Relaxed structures: amorphous Fe39Co38B23

A learned potential made each cell by melting and quenching, and DFT then relaxed it at 0 K.

A cell of the glass, with its volume free (B23Co37Fe38), relaxed in r2SCAN:
98
Lattice="9.9032 0 0 0 9.9032 0 0 0 9.9032" pbc="T T T"
B 0.978 8.46 0.111
Co 7.474 1.065 0.219
Fe 3.053 4.941 0.62
Fe 7.979 8.59 0.582
Fe 1.403 0.961 0.653
Fe 9.384 2.855 0.696
B 3.682 2.811 0.84
Fe 3.037 9.032 0.862
Co 5.298 1.629 0.984
Co 6.243 7.059 1.028
Fe 5.256 4.369 1.217
Co 7.767 5.051 1.178
Fe 9.412 6.848 1.306
Co 1.926 6.894 1.29
B 3.317 1.255 1.625
B 4.829 8.463 1.747
Fe 8.99 0.656 1.887
Co 0.678 4.765 1.911
Fe 1.994 2.908 2.018
Co 0.656 8.817 2.088
Co 7.115 2.665 2.243
Co 6.603 9.721 2.189
Fe 4.15 6.518 2.31
B 8.799 3.896 2.419
B 7.493 6.878 2.515
Co 4.356 0.179 2.99
Co 4.473 2.808 2.984
Co 1.847 0.725 3.07
Fe 6.342 5.099 3.177
Co 2.879 8.286 3.218
Fe 9.866 2.406 3.314
Fe 3.045 4.709 3.286
Fe 8.847 5.695 3.398
Co 8.502 8.429 3.408
B 5.866 1.407 3.506
Fe 5.825 7.887 3.478
Fe 1.279 6.526 3.592
B 9.74 0.285 3.766
Co 7.813 1.157 3.976
B 8.101 3.544 3.966
B 3.343 6.637 4.325
B 7.33 6.752 4.317
B 6.055 9.749 4.518
Fe 2.295 2.763 4.552
Co 0.979 8.798 4.625
B 2.808 0.018 4.672
Co 6.184 3.114 4.737
Fe 0.31 4.388 4.799
Co 5.139 6.069 4.949
B 4.203 3.524 5.045
Fe 4.385 1.288 5.21
Co 4.272 8.548 5.186
Co 7.638 4.994 5.317
Fe 9.336 7.04 5.433
Fe 0.899 1.14 5.526
Fe 8.631 9.578 5.546
Co 2.695 5.022 5.606
Fe 8.705 2.566 5.763
Co 6.716 8.018 5.86
Fe 2.201 7.33 6.017
Co 6.691 1.131 6.173
B 5.244 2.633 6.552
B 9.047 4.512 6.689
Co 4.776 4.57 6.744
B 6.124 6.019 6.769
Fe 2.75 9.712 6.816
Fe 3.126 2.527 6.93
Co 0.993 3.58 6.975
B 8.445 8.084 7.026
B 9.356 0.833 7.059
Co 0.647 5.92 7.135
Fe 6.942 3.715 7.235
Co 0.451 8.931 7.183
Fe 5.146 9.506 7.222
Fe 4.35 7.144 7.332
Fe 7.992 6.177 7.352
Co 1.165 1.385 8.02
Co 2.914 5.174 8.048
Fe 7.642 9.697 7.986
Co 8.549 2.173 8.215
Fe 5.916 1.598 8.4
Co 6.56 7.678 8.408
Co 2.09 7.463 8.597
B 3.628 8.861 8.644
B 0.235 3.178 8.763
Co 8.663 4.638 8.816
Fe 9.435 7.419 8.8
B 1.901 9.517 8.846
Fe 4.53 3.415 8.87
Fe 5.97 5.422 8.915
Co 3.531 1.02 9.102
Fe 2.126 3.101 9.342
Co 9.553 0.084 9.366
Fe 0.868 5.201 9.48
B 7.794 6.458 9.592
Co 6.941 3.257 9.742
Co 4.209 7.02 9.77
Fe 5.498 9.357 9.797

A cell of the glass, with its volume free (B23Co39Fe40), relaxed in r2SCAN:
102
Lattice="10.0816 0 0 0 10.0816 0 0 0 10.0816" pbc="T T T"
Fe 1.177 0.533 0.253
Fe 5.398 3.148 0.727
Fe 2.88 4.133 0.836
Fe 8.649 5.998 0.779
Fe 4.852 7.691 0.782
Co 5.174 0.645 0.93
B 0.603 6.894 1.008
B 4.111 5.805 1.063
Fe 6.904 9.264 1.279
B 2.068 2.176 1.381
Co 0.702 4.803 1.373
Fe 6.064 5.451 1.415
Fe 7.533 1.526 1.466
Co 0.011 2.526 1.458
Co 7.84 3.827 1.626
Co 1.244 8.694 1.644
B 6.91 7.219 1.711
Co 9.404 0.165 1.843
Co 8.93 8.013 1.82
Fe 3.039 0.348 1.886
B 3.364 8.485 1.851
Fe 2.612 6.634 2.017
B 5.762 3.773 2.65
Co 3.977 2.314 2.697
Co 4.003 4.801 2.923
Co 1.729 3.247 3.075
Co 5.057 7.244 3.131
B 7.107 8.156 3.133
Fe 1.158 0.774 3.215
B 1.918 5.113 3.192
Fe 0.42 6.619 3.15
Co 9.557 4.438 3.344
Co 7.815 6.218 3.318
Fe 6.166 1.8 3.435
Fe 5.046 9.645 3.362
Co 8.989 2.137 3.519
Co 7.594 9.997 3.567
Fe 2.515 8.665 3.772
B 3.339 0.65 3.884
Co 7.278 3.979 3.976
B 9.462 0.249 4.147
Fe 9.304 8.287 4.244
B 5.162 3.609 4.283
Fe 2.918 6.425 4.497
B 0.632 2.959 4.69
Fe 5.574 5.689 4.79
Co 2.29 1.759 5.082
Fe 3.178 3.973 5.101
B 0.897 7.323 5.093
Co 7.059 7.926 5.126
Co 0.979 5.059 5.186
Co 7.528 1.771 5.39
Co 0.966 9.476 5.528
B 8.294 9.763 5.489
Co 4.844 2.003 5.613
Co 8.984 3.662 5.628
Fe 8.82 6.139 5.566
Fe 6.052 10.044 5.625
Fe 4.717 7.958 5.659
Fe 9.871 1.387 5.842
B 2.436 7.978 5.816
Fe 3.475 9.928 5.794
Fe 6.475 3.792 6.178
Co 1.177 3.042 6.729
B 1.862 0.839 6.807
Co 3.484 6.464 6.89
Fe 9.38 8.498 6.974
B 6.385 1.532 7.089
Co 4.478 4.385 7.073
Co 1.03 6.788 7.114
B 7.906 4.891 7.171
Fe 6.243 6.263 7.153
Co 8.216 0.492 7.349
Fe 3.241 2.342 7.396
Co 9.847 4.624 7.57
Fe 6.793 8.709 7.607
Co 7.873 2.861 7.817
Fe 2.273 8.797 7.752
Fe 4.665 0.261 7.909
B 9.772 2.415 7.898
Fe 2.244 4.811 7.967
Co 0.445 0.394 8.07
Co 8.607 6.619 8.169
Fe 5.48 2.792 8.433
Fe 4.641 7.798 8.351
B 2.48 0.701 8.531
B 3.65 3.63 9.02
Fe 6.939 4.778 9.137
Fe 6.685 0.872 9.182
Co 4.624 5.451 9.234
Fe 1.301 2.946 9.313
Co 0.545 5.774 9.363
Co 0.499 8.19 9.385
Co 8.458 9.226 9.507
Fe 9.047 1.501 9.633
Fe 6.832 7.237 9.636
B 5.622 9.196 9.556
Co 9.159 3.901 9.687
Fe 2.607 6.875 9.67
B 7.295 2.811 9.813
Co 3.4 1.835 9.931
Co 3.37 9.334 9.86

A cell of the glass, with its volume free (B23Co37Fe38), relaxed in r2SCAN:
98
Lattice="9.923 0 0 0 9.923 0 0 0 9.923" pbc="T T T"
Fe 6.935 6.272 0.248
Fe 7.141 1.234 0.364
Co 2.244 0.314 0.498
Fe 3.051 4.926 0.669
Fe 9.336 2.896 0.824
Co 6.958 3.579 0.789
Fe 5.71 8.77 0.833
B 5.286 4.979 0.871
Fe 9.346 7.45 1.004
Fe 4.685 2.921 1.128
Fe 9.746 0.378 1.228
B 1.288 8.65 1.437
B 1.008 4.731 1.466
Fe 8.719 5.141 1.487
Fe 1.805 2.617 1.626
Co 1.809 6.747 1.938
Fe 4.577 6.695 1.855
B 8.182 1.717 2.057
Co 3.293 8.643 2.149
Fe 3.69 0.996 2.231
B 4.392 4.626 2.348
Fe 7.173 7.396 2.335
Fe 6.086 1.451 2.521
Fe 7.843 9.632 2.534
Fe 6.418 5.139 2.615
B 0.106 6.124 2.618
Co 1.533 0.064 3.108
Co 7.902 3.422 3.136
Co 2.54 4.659 3.172
Co 9.718 8.177 3.204
Co 5.414 9.095 3.21
Co 9.863 1.797 3.304
Fe 0.208 4.105 3.385
B 3.038 6.67 3.521
Fe 4.618 3.102 3.739
B 7.86 1.442 3.778
B 4.624 7.413 3.822
Co 8.395 6.003 3.88
Fe 2.257 2.342 3.993
B 6.497 2.418 4.348
Fe 4.615 5.474 4.258
Co 1.064 6.409 4.33
B 6.36 6.543 4.309
Co 2.997 8.448 4.517
Co 7.582 8.216 4.587
Co 4.23 0.88 4.661
Fe 9.219 0.087 4.851
B 0.964 8.623 4.87
Fe 6.738 4.426 4.99
B 1.424 4.53 5.006
Fe 6.576 0.409 5.053
Co 1.767 0.483 5.597
Co 9.069 4.631 5.647
Fe 5.424 8.024 5.643
Fe 8.156 2.339 5.677
Co 3.186 3.903 5.74
Fe 2.901 6.226 5.729
Co 0.842 2.742 5.799
Fe 9.4 7.311 5.839
Co 5.421 2.703 6.048
B 3.558 9.512 6.122
Co 7.279 6.376 6.271
B 2.114 8.45 6.301
B 9.611 1.215 6.639
Fe 5.124 5.452 6.768
Co 3.444 1.665 6.869
Co 0.985 5.007 6.994
Fe 0.268 9.214 7.019
Co 7.79 9.431 7.009
Fe 5.232 0.053 7.135
Co 7.202 3.968 7.308
Co 3.834 7.625 7.346
B 2.159 3.274 7.458
B 4.12 3.45 7.542
Co 9.346 3.101 7.693
Fe 1.445 7.181 7.752
Co 1.241 1.469 7.917
Fe 6.405 7.839 8.054
Co 2.776 9.59 8.094
Fe 2.998 5.187 8.205
B 6.848 5.757 8.195
Co 8.873 7.122 8.234
Fe 5.858 2.144 8.374
Fe 8.861 0.929 8.704
B 6.439 9.861 8.802
Co 5.282 4.357 8.936
B 4.618 8.758 8.867
B 7.83 2.877 9.028
Co 8.682 4.894 9.063
Fe 3.104 2.395 9.272
Co 1.142 3.743 9.297
Fe 4.772 6.613 9.32
Fe 0.584 8.877 9.313
Co 0.875 6.053 9.649
Co 4.616 0.66 9.792
B 0.891 1.697 9.835
Co 2.798 7.718 9.813
Co 7.908 8.838 9.787

A cell of the glass, with its volume free (B23Co39Fe40), relaxed in r2SCAN:
102
Lattice="10.0748 0 0 0 10.0748 0 0 0 10.0748" pbc="T T T"
B 7.439 8.966 0.013
Co 4.17 1.891 0.066
Co 1.798 0.846 0.164
Co 7.525 0.807 0.17
Fe 9.628 9.447 0.157
Fe 9.515 1.917 0.389
Fe 8.062 6.939 0.49
Fe 8.039 4.241 0.622
B 5.977 1.79 0.826
B 0.213 3.884 0.767
Co 2.028 6.109 1.172
Fe 5.922 7.583 1.25
Fe 3.092 3.474 1.379
B 1.214 2.504 1.457
Co 4.302 5.627 1.498
Fe 1.66 8.586 1.482
Co 5.647 9.972 1.532
Co 5.749 3.725 1.601
B 6.63 5.656 1.631
Co 9.642 5.606 1.781
B 9.629 7.778 1.798
Fe 3.162 0.499 2.017
Fe 8.004 9.247 2.058
Co 0.46 0.641 2.238
Fe 7.407 1.953 2.346
Co 3.865 8.034 2.387
Fe 9.552 2.98 2.657
Co 1.421 4.338 2.7
Fe 4.875 1.844 2.797
Co 7.688 4.508 2.913
Fe 7.944 6.954 3.049
B 6.187 8.353 3.144
B 6.65 0.167 3.29
Fe 0.82 6.857 3.313
Fe 2.101 2.128 3.519
Co 5.592 5.779 3.509
Fe 3.959 3.936 3.587
Co 2.971 6.237 3.632
B 6.156 3.403 3.658
Fe 9.781 8.91 3.67
Fe 2.224 9.431 3.88
Co 4.791 9.597 3.95
Co 8.644 0.959 4.123
Co 9.615 5.089 4.178
B 0.523 0.815 4.271
B 2.121 4.429 4.509
B 6.455 7.24 4.632
Co 7.364 9.024 4.73
Fe 6.266 1.505 4.779
Co 7.928 3.165 4.902
Co 3.809 1.291 4.97
Fe 0.403 3.051 4.959
Fe 7.483 5.432 5.143
Fe 4.322 7.602 5.188
Co 9.092 7.139 5.445
Co 5.476 3.783 5.528
Fe 1.445 7.869 5.455
Co 3.624 5.362 5.743
B 5.6 5.901 5.729
Co 1.484 1.081 5.946
Co 1.172 5.508 5.917
B 7.743 0.555 5.979
Fe 2.979 3.135 5.976
Co 9.604 9.592 5.987
Co 3.171 9.387 6.153
Fe 5.64 9.915 6.366
B 4.877 1.944 6.547
Co 9.223 4.531 6.551
Co 6.67 7.468 6.596
Co 9.152 1.874 6.659
B 1.328 9.462 7.041
Fe 6.851 2.209 7.097
B 8.473 8.163 7.095
Co 1.079 3.161 7.23
Fe 6.801 4.747 7.387
Fe 2.684 6.943 7.397
B 2.656 4.664 7.45
Co 0.321 7.76 7.596
Co 4.848 6.127 7.667
Fe 3.13 1.087 7.848
Fe 4.437 8.595 7.871
Co 7.849 9.89 7.936
Fe 4.469 3.443 7.96
Fe 8.553 6.155 8.161
Fe 0.421 0.921 8.291
Co 0.923 5.352 8.361
B 8.311 1.665 8.633
Fe 5.618 0.706 8.722
Fe 9.21 3.531 8.67
Fe 6.345 7.705 8.892
B 8.594 8.17 8.87
Fe 2.012 8.933 8.926
Co 3.258 5.12 9.316
B 2.029 6.836 9.345
Fe 6.592 3.003 9.35
Fe 1.784 3.103 9.421
Co 5.963 5.428 9.724
B 9.631 5.276 9.862
Fe 0.206 7.211 9.935
Co 3.941 7.274 9.859
B 4.638 3.903 10.019
Co 3.951 9.531 10.057
